Relaxed structures: P21/m HfSe3(101) on F-43m GaAs(100)

3 cells of HfSe3(101) on 8 of GaAs(100), with [10-1] along [001]; the film is strained by +1.2% and −1.8% in the plane and +0.5% along its normal. The learned potential PET-MAD placed the film on the substrate, for up to three pairs of terminations. DFT then relaxed up to 6 Å on each side of the interface, with the rest of the substrate held and the rest of the film rigid, and the same atoms of each slab alone.

The interface (64 As, 64 Ga, 30 Hf and 90 Se atoms), relaxed in r2SCAN+rVV10:
248
Lattice="7.9899 7.9899 0 -7.9899 7.9899 0 0 0 57.6" pbc="T T F"
Ga 0.001 -0.001 6.905
Ga -3.994 3.994 6.905
Ga 3.996 3.994 6.905
Ga 0.001 7.989 6.905
As -0.006 2.286 7
As -0.003 5.703 7
As -4.001 6.281 7
As 3.989 6.281 7
As -3.998 9.698 7
As 3.992 9.698 7
As -0.006 10.276 7
As -0.003 13.692 7
Ga 1.994 1.995 8.508
Ga -2.001 5.99 8.508
Ga 1.993 5.991 8.507
Ga 5.989 5.99 8.508
Ga -2.002 9.986 8.507
Ga 1.994 9.985 8.508
Ga 5.987 9.986 8.507
Ga 1.993 13.981 8.507
As -2 3.992 9.955
As 1.999 3.991 9.954
As -5.995 7.987 9.955
As -1.996 7.986 9.954
As 1.995 7.987 9.955
As 5.994 7.986 9.954
As -2 11.982 9.955
As 1.999 11.981 9.954
Ga 0 0 11.363
Ga -3.995 3.995 11.363
Ga 0 3.995 11.363
Ga 3.995 3.995 11.363
Ga -3.995 7.99 11.363
Ga 0 7.99 11.363
Ga 3.995 7.99 11.363
Ga 0 11.985 11.363
As 0 1.998 12.775
As -3.995 5.992 12.775
As 0 5.992 12.775
As 3.995 5.992 12.775
As -3.995 9.987 12.775
As 0 9.987 12.775
As 3.995 9.987 12.775
As 0 13.982 12.775
Ga -1.998 1.998 14.188
Ga 1.997 1.997 14.188
Ga -5.992 5.992 14.188
Ga -1.998 5.992 14.188
Ga 1.998 5.992 14.188
Ga 5.992 5.992 14.188
Ga -1.997 9.987 14.188
Ga 1.998 9.987 14.188
As -1.998 3.995 15.6
As 1.998 3.995 15.6
As -5.992 7.99 15.6
As -1.998 7.99 15.6
As 1.997 7.99 15.6
As 5.992 7.99 15.6
As -1.998 11.985 15.6
As 1.997 11.985 15.6
Ga 0 0 17.012
Ga -3.995 3.995 17.012
Ga 0 3.995 17.012
Ga 3.995 3.995 17.012
Ga -3.995 7.99 17.012
Ga 0 7.99 17.012
Ga 3.995 7.99 17.012
Ga 0 11.985 17.012
As 0 1.998 18.425
As -3.995 5.992 18.425
As 0 5.992 18.425
As 3.995 5.992 18.425
As -3.995 9.987 18.425
As 0 9.987 18.425
As 3.995 9.987 18.425
As 0 13.982 18.425
Ga -1.998 1.998 19.837
Ga 1.997 1.997 19.837
Ga -5.992 5.992 19.837
Ga -1.998 5.992 19.837
Ga 1.998 5.992 19.837
Ga 5.992 5.992 19.837
Ga -1.997 9.987 19.837
Ga 1.998 9.987 19.837
As -1.998 3.995 21.25
As 1.998 3.995 21.25
As -5.992 7.99 21.25
As -1.998 7.99 21.25
As 1.997 7.99 21.25
As 5.992 7.99 21.25
As -1.998 11.985 21.25
As 1.997 11.985 21.25
Ga -3.99 4.004 22.685
Ga -0.015 3.975 22.662
Ga -3.991 7.984 22.662
Ga 0 7.969 22.656
Ga 4.009 7.999 22.673
Ga 7.983 7.994 22.692
Ga -3.99 11.984 22.672
Ga -0.01 12.008 22.661
As -0.014 5.965 24.04
As -0.017 9.993 24.003
As -0.017 2.006 24.097
As -3.981 6.008 24.091
As 4.018 6 24.065
As -3.994 9.976 24.053
As 4.069 9.994 24.08
As -0.037 13.981 24.103
Ga 2.002 9.966 25.389
Ga 1.993 2.048 25.501
Ga -1.973 5.989 25.546
Ga 2 5.955 25.455
Ga -1.984 9.972 25.475
Ga 1.977 14.001 25.507
Ga -1.966 2.044 25.63
Ga -2.026 13.909 25.584
As 1.508 7.984 26.753
As 2.296 11.945 26.843
As 2.353 4.001 26.951
As -6.38 8.042 26.968
As -1.782 8.012 27.043
As 5.96 7.973 27.041
As -2.196 11.887 26.992
As -2.023 4.068 27.072
Ga -4.096 8.023 27.166
Ga 3.658 8.008 27.67
Ga 0.086 11.659 27.666
Ga 0.215 4.549 27.891
Se 6.589 9.045 29.632
Se 3.755 11.749 29.682
Se 0.959 14.177 29.717
Se 0.668 5.803 29.926
Se 5.582 5.63 29.954
Se 3.126 8.311 30.04
Se 0.372 10.862 29.971
Se -2.075 8.474 30.466
Se -4.809 11.098 30.673
Hf 0.592 8.308 31.107
Hf -2.093 11.237 31.072
Hf 3.173 5.801 31.16
Se -5.938 7.323 31.476
Se -3.242 4.647 31.65
Hf 4.716 9.932 31.598
Hf 1.998 12.551 31.605
Hf -0.716 15.224 31.58
Se -0.604 1.974 31.743
Se 4.842 7.428 32.737
Se -1.426 9.145 32.686
Se 2.171 10.075 32.678
Se -0.505 12.728 32.728
Se -4.058 11.803 32.828
Se 1.425 6.676 32.93
Se 0.557 3.113 34.108
Se -2.108 5.77 34.123
Se -4.792 8.412 34.128
Se 2.452 13.039 34.35
Se 5.115 10.376 34.364
Se -0.197 15.683 34.354
Se 2.589 7.808 35.435
Se -0.074 10.472 35.435
Se -2.738 13.135 35.435
Hf 5.311 7.907 35.478
Hf 2.647 10.57 35.478
Hf -0.016 13.233 35.478
Hf -1.221 4.006 36.001
Se 1.5 4.108 36.033
Hf -3.884 6.67 36.001
Se -1.164 6.772 36.033
Hf -6.547 9.333 36.001
Se -3.827 9.435 36.033
Se -1.029 1.551 37.126
Se -3.692 4.214 37.126
Se -6.356 6.878 37.126
Se 3.526 8.809 37.361
Se 0.863 11.472 37.361
Se -1.801 14.136 37.361
Se 2.698 5.244 38.543
Se 0.034 7.908 38.543
Se -2.629 10.571 38.543
Se -0.727 4.518 38.777
Se -3.39 7.181 38.777
Se -6.053 9.844 38.777
Hf -0.534 2.062 39.902
Hf -3.197 4.725 39.902
Hf -5.86 7.389 39.902
Se 4.734 9.954 39.859
Se 2.071 12.617 39.859
Se -0.592 15.28 39.859
Hf 0.925 6.152 40.425
Hf -1.739 8.815 40.425
Hf -4.402 11.478 40.425
Se 3.645 6.254 40.458
Se 0.981 8.917 40.458
Se -1.682 11.58 40.458
Se 1.116 3.697 41.55
Se -1.547 6.36 41.55
Se -4.21 9.023 41.55
Se -2.318 2.965 41.785
Se -4.982 5.628 41.785
Se -7.645 8.291 41.785
Se 4.843 7.39 42.967
Se 2.18 10.053 42.967
Se -0.484 12.716 42.967
Se 1.418 6.663 43.201
Se -1.245 9.326 43.201
Se -3.908 11.99 43.201
Se -1.11 4.109 44.283
Hf 1.612 4.207 44.326
Se -3.774 6.773 44.283
Hf -1.052 6.871 44.326
Se -6.437 9.436 44.283
Hf -3.715 9.534 44.326
Hf 3.07 8.297 44.849
Hf 0.407 10.96 44.849
Hf -2.256 13.624 44.849
Se 5.79 8.399 44.881
Se 3.127 11.062 44.881
Se 0.464 13.726 44.881
Se 3.263 5.835 45.986
Se 0.599 8.498 45.986
Se -2.064 11.161 45.986
Se -0.163 5.105 46.193
Se -2.826 7.768 46.193
Se -5.489 10.432 46.193
Se -0.896 1.676 47.457
Se -3.559 4.339 47.457
Se -6.222 7.003 47.457
Se 3.563 8.802 47.583
Se 0.9 11.465 47.583
Se -1.763 14.128 47.583
Se 1.06 6.288 48.794
Hf 3.798 6.374 48.809
Se -1.603 8.951 48.794
Hf 1.135 9.037 48.809
Se -4.267 11.615 48.794
Hf -1.529 11.7 48.809
Hf 5.097 10.337 49.199
Hf 2.434 13.001 49.199
Hf -0.23 15.664 49.199
Se -0.14 2.442 49.556
Se -2.803 5.105 49.556
Se -5.466 7.768 49.556
Se 5.447 8.017 50.461
Se 2.783 10.681 50.461
Se 0.12 13.344 50.461
Se 2.041 7.282 50.693
Se -0.622 9.945 50.693
Se -3.285 12.609 50.693

The strained slab of P21/m HfSe3(101) alone (30 Hf and 90 Se atoms), relaxed in r2SCAN+rVV10:
120
Lattice="7.9899 7.9899 0 -7.9899 7.9899 0 0 0 34.56" pbc="T T F"
Se 6.301 8.892 6.766
Se 3.637 11.556 6.766
Se 0.974 14.219 6.766
Se 2.931 8.193 6.995
Se 0.268 10.856 6.995
Se -2.395 13.519 6.995
Se 0.528 5.784 7.877
Se -2.135 8.447 7.877
Se -4.798 11.11 7.877
Hf 3.277 5.872 8.257
Hf 0.614 8.535 8.257
Hf -2.05 11.199 8.257
Se -0.686 1.92 8.643
Se -3.349 4.583 8.643
Se -6.012 7.246 8.643
Hf 4.566 9.828 8.651
Hf 1.903 12.491 8.651
Hf -0.76 15.154 8.651
Se 4.806 7.403 9.873
Se 2.143 10.067 9.873
Se -0.52 12.73 9.873
Se 1.27 6.535 9.993
Se -1.393 9.199 9.993
Se -4.056 11.862 9.993
Se 0.535 3.097 11.248
Se -2.128 5.761 11.248
Se -4.792 8.424 11.248
Se 5.106 10.366 11.462
Se 2.442 13.03 11.462
Se -0.221 15.693 11.462
Se 2.581 7.81 12.555
Hf 5.303 7.908 12.598
Se -0.082 10.473 12.555
Hf 2.639 10.572 12.598
Se -2.746 13.137 12.555
Hf -0.024 13.235 12.598
Hf -1.229 4.008 13.122
Hf -3.892 6.671 13.122
Hf -6.555 9.335 13.122
Se 1.492 4.11 13.154
Se -1.172 6.773 13.154
Se -3.835 9.437 13.154
Se -1.037 1.553 14.247
Se -3.7 4.216 14.247
Se -6.364 6.879 14.247
Se 3.518 8.811 14.481
Se 0.855 11.474 14.481
Se -1.809 14.137 14.481
Se 2.689 5.246 15.664
Se 0.026 7.909 15.664
Se -2.637 10.573 15.664
Se -0.735 4.519 15.898
Se -3.398 7.183 15.898
Se -6.061 9.846 15.898
Hf -0.542 2.064 17.023
Hf -3.205 4.727 17.023
Hf -5.868 7.39 17.023
Se 4.726 9.955 16.98
Se 2.063 12.619 16.98
Se -0.601 15.282 16.98
Hf 0.917 6.153 17.546
Hf -1.747 8.817 17.546
Hf -4.41 11.48 17.546
Se 3.637 6.255 17.578
Se 0.974 8.919 17.578
Se -1.69 11.582 17.578
Se 1.108 3.698 18.671
Se -1.555 6.362 18.671
Se -4.218 9.025 18.671
Se -2.326 2.966 18.905
Se -4.99 5.63 18.905
Se -7.653 8.293 18.905
Se 4.835 7.391 20.088
Se 2.172 10.055 20.088
Se -0.492 12.718 20.088
Se 1.411 6.665 20.322
Se -1.253 9.328 20.322
Se -3.916 11.991 20.322
Se -1.118 4.111 21.403
Hf 1.604 4.209 21.446
Se -3.782 6.774 21.403
Hf -1.06 6.872 21.446
Se -6.445 9.438 21.403
Hf -3.723 9.536 21.446
Hf 3.062 8.299 21.97
Se 5.782 8.401 22.002
Hf 0.399 10.962 21.97
Se 3.119 11.064 22.002
Hf -2.264 13.625 21.97
Se 0.456 13.727 22.002
Se 3.255 5.837 23.107
Se 0.591 8.5 23.107
Se -2.072 11.163 23.107
Se -0.171 5.107 23.314
Se -2.834 7.77 23.314
Se -5.497 10.433 23.314
Se -0.904 1.678 24.577
Se -3.567 4.341 24.577
Se -6.23 7.004 24.577
Se 3.555 8.803 24.703
Se 0.892 11.467 24.703
Se -1.771 14.13 24.703
Se 1.052 6.29 25.914
Hf 3.79 6.375 25.93
Se -1.611 8.953 25.914
Hf 1.126 9.039 25.93
Se -4.275 11.616 25.914
Hf -1.537 11.702 25.93
Hf 5.089 10.339 26.319
Hf 2.426 13.002 26.319
Hf -0.238 15.666 26.319
Se -0.148 2.443 26.677
Se -2.811 5.107 26.677
Se -5.474 7.77 26.677
Se 5.439 8.019 27.582
Se 2.776 10.682 27.582
Se 0.112 13.346 27.582
Se 2.033 7.284 27.813
Se -0.63 9.947 27.813
Se -3.293 12.61 27.813

The interface (64 As, 64 Ga, 30 Hf and 90 Se atoms), relaxed in r2SCAN+rVV10:
248
Lattice="7.9899 7.9899 0 -7.9899 7.9899 0 0 0 61.44" pbc="T T F"
As 0.002 5.972 6.546
As -3.993 9.967 6.546
As 3.997 9.967 6.546
As 0.002 13.962 6.546
Ga -1.498 5.989 8.331
Ga 1.494 5.989 8.338
Ga -5.493 9.984 8.331
Ga -2.501 9.984 8.338
Ga 2.497 9.984 8.331
Ga 5.489 9.984 8.338
Ga -1.498 13.979 8.331
Ga 1.494 13.979 8.338
As -1.999 3.994 9.657
As 1.998 3.991 9.659
As -5.993 7.989 9.657
As -1.997 7.986 9.659
As 1.996 7.989 9.657
As 5.993 7.986 9.659
As -1.998 11.984 9.657
As 1.998 11.981 9.659
Ga 0 0.022 11.091
Ga -3.995 4.017 11.091
Ga -0.001 3.974 11.089
Ga 3.995 4.017 11.091
Ga -3.996 7.969 11.089
Ga 0 8.012 11.091
Ga 3.994 7.969 11.089
Ga -0.001 11.964 11.089
As 0 1.998 12.505
As -3.995 5.992 12.505
As 0 5.992 12.505
As 3.995 5.992 12.505
As -3.995 9.987 12.505
As 0 9.987 12.505
As 3.995 9.987 12.505
As 0 13.982 12.505
Ga -1.998 1.998 13.918
Ga 1.997 1.997 13.918
Ga -5.992 5.992 13.918
Ga -1.998 5.992 13.918
Ga 1.998 5.992 13.918
Ga 5.992 5.992 13.918
Ga -1.997 9.987 13.918
Ga 1.998 9.987 13.918
As -1.998 3.995 15.33
As 1.998 3.995 15.33
As -5.992 7.99 15.33
As -1.998 7.99 15.33
As 1.997 7.99 15.33
As 5.992 7.99 15.33
As -1.998 11.985 15.33
As 1.997 11.985 15.33
Ga 0 0 16.742
Ga -3.995 3.995 16.742
Ga 0 3.995 16.742
Ga 3.995 3.995 16.742
Ga -3.995 7.99 16.742
Ga 0 7.99 16.742
Ga 3.995 7.99 16.742
Ga 0 11.985 16.742
As 0 1.998 18.155
As -3.995 5.992 18.155
As 0 5.992 18.155
As 3.995 5.992 18.155
As -3.995 9.987 18.155
As 0 9.987 18.155
As 3.995 9.987 18.155
As 0 13.982 18.155
Ga -1.998 1.998 19.567
Ga 1.997 1.997 19.567
Ga -5.992 5.992 19.567
Ga -1.998 5.992 19.567
Ga 1.998 5.992 19.567
Ga 5.992 5.992 19.567
Ga -1.997 9.987 19.567
Ga 1.998 9.987 19.567
As -1.998 3.995 20.98
As 1.998 3.995 20.98
As -5.992 7.99 20.98
As -1.998 7.99 20.98
As 1.997 7.99 20.98
As 5.992 7.99 20.98
As -1.998 11.985 20.98
As 1.997 11.985 20.98
Ga 0 0 22.392
Ga -3.995 3.995 22.392
Ga 0 3.995 22.392
Ga 3.995 3.995 22.392
Ga -3.995 7.99 22.392
Ga 0 7.99 22.392
Ga 3.995 7.99 22.392
Ga 0 11.985 22.392
As 0.001 1.978 23.822
As -3.97 6.012 23.82
As -0.004 5.998 23.817
As 3.989 5.999 23.81
As -4.002 9.981 23.786
As 0.002 9.98 23.823
As 3.999 9.983 23.795
As -0.008 13.994 23.761
Ga 2.025 2.023 25.22
Ga 1.982 6.049 25.235
Ga -6.011 6.09 25.157
Ga 5.977 9.849 25.228
Ga -2.029 9.969 25.203
Ga 2.023 10.01 25.231
Ga -1.973 13.967 25.196
Ga -1.975 5.942 25.266
As 1.826 12.107 26.513
As -2.182 3.872 26.62
As 1.875 4.021 26.62
As -2.183 11.965 26.591
As 6.025 7.881 26.689
As -5.982 8.04 26.703
As -1.963 7.995 26.706
As 2.201 8.02 26.708
Ga 0.161 8.559 27.824
Ga -0.181 3.595 27.946
Ga 3.833 4.469 28.019
Ga -0.203 12.07 27.953
Ga 3.733 12.191 27.995
Ga -4.013 7.551 28.063
Ga 0.011 0.187 28.189
Ga 4.137 7.528 28.322
As -2.979 5.804 29.402
Se 0.044 14.031 29.438
As 0.108 10.228 29.576
As 0.661 2.17 29.703
Se 5.2 9.227 29.651
As 3.823 5.769 29.909
Se 2.388 11.124 29.857
Se -0.809 2.515 31.625
Se -3.725 5.17 31.592
Se -6.361 7.805 31.627
Hf 6.921 7.77 31.691
Hf 1.5 13.187 31.756
Hf 4.181 10.306 31.858
Se -0.925 13.274 32.697
Se 4.467 7.903 32.763
Se 1.768 10.648 32.828
Se 0.403 3.868 34.026
Se -2.301 6.525 34.026
Se -5.035 9.125 33.984
Se -3.052 3.072 34.319
Se 7.517 8.362 34.319
Se 2.23 13.693 34.338
Se 4.996 5.823 35.419
Se 2.333 8.497 35.412
Hf 5.072 8.55 35.447
Se -0.327 11.163 35.41
Hf -0.254 13.89 35.428
Hf 2.415 11.227 35.461
Hf 1.23 2.061 35.922
Hf -1.417 4.74 35.946
Hf -4.108 7.403 35.924
Se 1.283 4.786 36.043
Se -1.381 7.458 36.003
Se -4.051 10.11 35.963
Se -1.252 2.255 37.07
Se -3.915 4.918 37.07
Se -6.579 7.582 37.07
Se 6.006 6.81 37.305
Se 3.343 9.473 37.305
Se 0.679 12.137 37.305
Se 2.441 5.982 38.488
Se -0.222 8.645 38.488
Se -2.885 11.308 38.488
Se 1.714 2.557 38.721
Se -0.949 5.22 38.721
Se -3.612 7.884 38.721
Hf -0.741 2.75 39.846
Hf -3.404 5.414 39.846
Se 7.151 8.018 39.803
Hf -6.068 8.077 39.846
Se 4.487 10.681 39.803
Se 1.824 13.345 39.803
Hf 3.349 4.209 40.369
Hf 0.685 6.872 40.369
Se 3.45 6.929 40.402
Hf -1.978 9.535 40.369
Se 0.787 9.592 40.402
Se -1.876 12.255 40.402
Se 0.893 4.4 41.494
Se -1.77 7.064 41.494
Se -4.433 9.727 41.494
Se 0.161 0.966 41.729
Se -2.502 3.629 41.729
Se -5.165 6.292 41.729
Se 4.586 8.127 42.912
Se 1.923 10.79 42.912
Se -0.74 13.454 42.912
Se 3.86 4.702 43.145
Se 1.196 7.366 43.145
Se -1.467 10.029 43.145
Se 1.306 2.174 44.227
Se -1.357 4.837 44.227
Se -4.021 7.5 44.227
Hf 1.404 4.896 44.27
Hf -1.259 7.559 44.27
Hf -3.922 10.222 44.27
Hf 5.494 6.354 44.793
Hf 2.831 9.018 44.793
Se 5.596 9.074 44.826
Hf 0.167 11.681 44.793
Se 2.933 11.738 44.826
Se 0.269 14.401 44.826
Se 3.039 6.546 45.918
Se 0.375 9.209 45.918
Se -2.288 11.872 45.918
Se 2.307 3.111 46.153
Se -0.356 5.774 46.153
Se -3.02 8.437 46.153
Se -1.258 2.282 47.336
Se -3.921 4.946 47.336
Se -6.585 7.609 47.336
Se 6.005 6.848 47.569
Se 3.342 9.511 47.569
Se 0.679 12.174 47.569
Se 3.448 4.303 48.701
Se 0.785 6.967 48.701
Hf 3.536 7.04 48.693
Se -1.878 9.63 48.701
Hf 0.873 9.704 48.693
Hf -1.79 12.367 48.693
Hf -0.32 0.544 49.214
Hf -2.983 3.208 49.214
Se -0.247 3.269 49.22
Hf -5.646 5.871 49.214
Se -2.91 5.932 49.22
Se -5.573 8.596 49.22
Se 5.173 8.694 50.293
Se 2.51 11.358 50.293
Se -0.154 14.021 50.293
Se 4.449 5.284 50.589
Se 1.785 7.948 50.589
Se -0.878 10.611 50.589
Se 0.273 1.135 51.927
Se -2.391 3.798 51.927
Se -5.054 6.461 51.927
Hf 5.779 9.296 52.859
Hf 3.116 11.96 52.859
Hf 0.453 14.623 52.859
Se 5.72 6.581 53.261
Se 3.057 9.245 53.261
Se 0.394 11.908 53.261
Se 6.943 7.804 54.874
Se 4.279 10.467 54.874
Se 1.616 13.131 54.874

The strained slab of P21/m HfSe3(101) alone (30 Hf and 90 Se atoms), relaxed in r2SCAN+rVV10:
120
Lattice="7.9899 7.9899 0 -7.9899 7.9899 0 0 0 38.4" pbc="T T F"
Se 5.758 9.274 6.652
Se 3.095 11.936 6.652
Se 0.431 14.6 6.651
Se -1 2.518 8.251
Se -3.664 5.181 8.251
Se -6.327 7.844 8.25
Hf 6.943 7.796 8.676
Hf 4.279 10.459 8.676
Hf 1.616 13.122 8.676
Se 4.453 7.97 9.606
Se 1.79 10.633 9.606
Se -0.874 13.296 9.606
Se 0.277 3.803 10.93
Se -2.386 6.466 10.93
Se -5.049 9.129 10.93
Se 7.558 8.41 11.229
Se 4.894 11.073 11.229
Se 2.231 13.737 11.229
Se 4.996 5.854 12.28
Se 2.332 8.517 12.28
Hf 5.062 8.573 12.3
Se -0.331 11.18 12.28
Hf 2.399 11.237 12.3
Hf -0.265 13.9 12.3
Hf 1.208 2.072 12.836
Hf -1.455 4.735 12.836
Se 1.286 4.813 12.806
Hf -4.119 7.398 12.836
Se -1.377 7.476 12.806
Se -4.04 10.14 12.806
Se -1.264 2.268 13.952
Se -3.927 4.931 13.952
Se -6.591 7.595 13.952
Se 5.994 6.823 14.186
Se 3.331 9.486 14.186
Se 0.667 12.15 14.186
Se 2.429 5.995 15.369
Se -0.234 8.658 15.369
Se -2.898 11.321 15.369
Se 1.702 2.57 15.602
Se -0.961 5.233 15.602
Se -3.624 7.897 15.602
Hf -0.753 2.763 16.727
Hf -3.416 5.427 16.727
Se 7.138 8.031 16.684
Hf -6.08 8.09 16.727
Se 4.475 10.694 16.684
Se 1.812 13.358 16.684
Hf 3.337 4.222 17.25
Hf 0.673 6.885 17.25
Se 3.438 6.942 17.283
Hf -1.99 9.548 17.25
Se 0.775 9.605 17.283
Se -1.888 12.268 17.283
Se 0.881 4.413 18.375
Se -1.782 7.077 18.375
Se -4.445 9.74 18.375
Se 0.149 0.979 18.61
Se -2.514 3.642 18.61
Se -5.177 6.305 18.61
Se 4.574 8.14 19.793
Se 1.911 10.803 19.793
Se -0.752 13.467 19.793
Se 3.848 4.715 20.026
Se 1.184 7.379 20.026
Se -1.479 10.042 20.026
Se 1.294 2.187 21.108
Se -1.369 4.85 21.108
Se -4.033 7.513 21.108
Hf 1.392 4.909 21.151
Hf -1.271 7.572 21.151
Hf -3.934 10.235 21.151
Hf 5.482 6.367 21.674
Hf 2.819 9.03 21.674
Se 5.584 9.087 21.707
Hf 0.155 11.694 21.674
Se 2.921 11.751 21.707
Se 0.257 14.414 21.707
Se 3.027 6.559 22.799
Se 0.363 9.222 22.799
Se -2.3 11.885 22.799
Se 2.295 3.124 23.034
Se -0.368 5.787 23.034
Se -3.032 8.45 23.034
Se -1.27 2.295 24.217
Se -3.933 4.959 24.217
Se -6.597 7.622 24.217
Se 5.993 6.861 24.45
Se 3.33 9.524 24.45
Se 0.666 12.187 24.45
Se 3.436 4.316 25.582
Se 0.773 6.98 25.582
Hf 3.524 7.053 25.573
Se -1.89 9.643 25.582
Hf 0.861 9.717 25.573
Hf -1.802 12.38 25.573
Hf -0.332 0.557 26.095
Hf -2.995 3.221 26.095
Se -0.259 3.282 26.101
Hf -5.659 5.884 26.095
Se -2.922 5.945 26.101
Se -5.585 8.609 26.101
Se 5.161 8.707 27.174
Se 2.498 11.371 27.174
Se -0.166 14.034 27.174
Se 4.436 5.297 27.47
Se 1.773 7.961 27.47
Se -0.89 10.624 27.47
Se 0.26 1.148 28.808
Se -2.403 3.811 28.808
Se -5.066 6.474 28.808
Hf 5.767 9.309 29.74
Hf 3.104 11.973 29.74
Hf 0.441 14.636 29.74
Se 5.708 6.594 30.142
Se 3.045 9.258 30.142
Se 0.382 11.921 30.142
Se 6.931 7.817 31.755
Se 4.267 10.481 31.755
Se 1.604 13.144 31.755
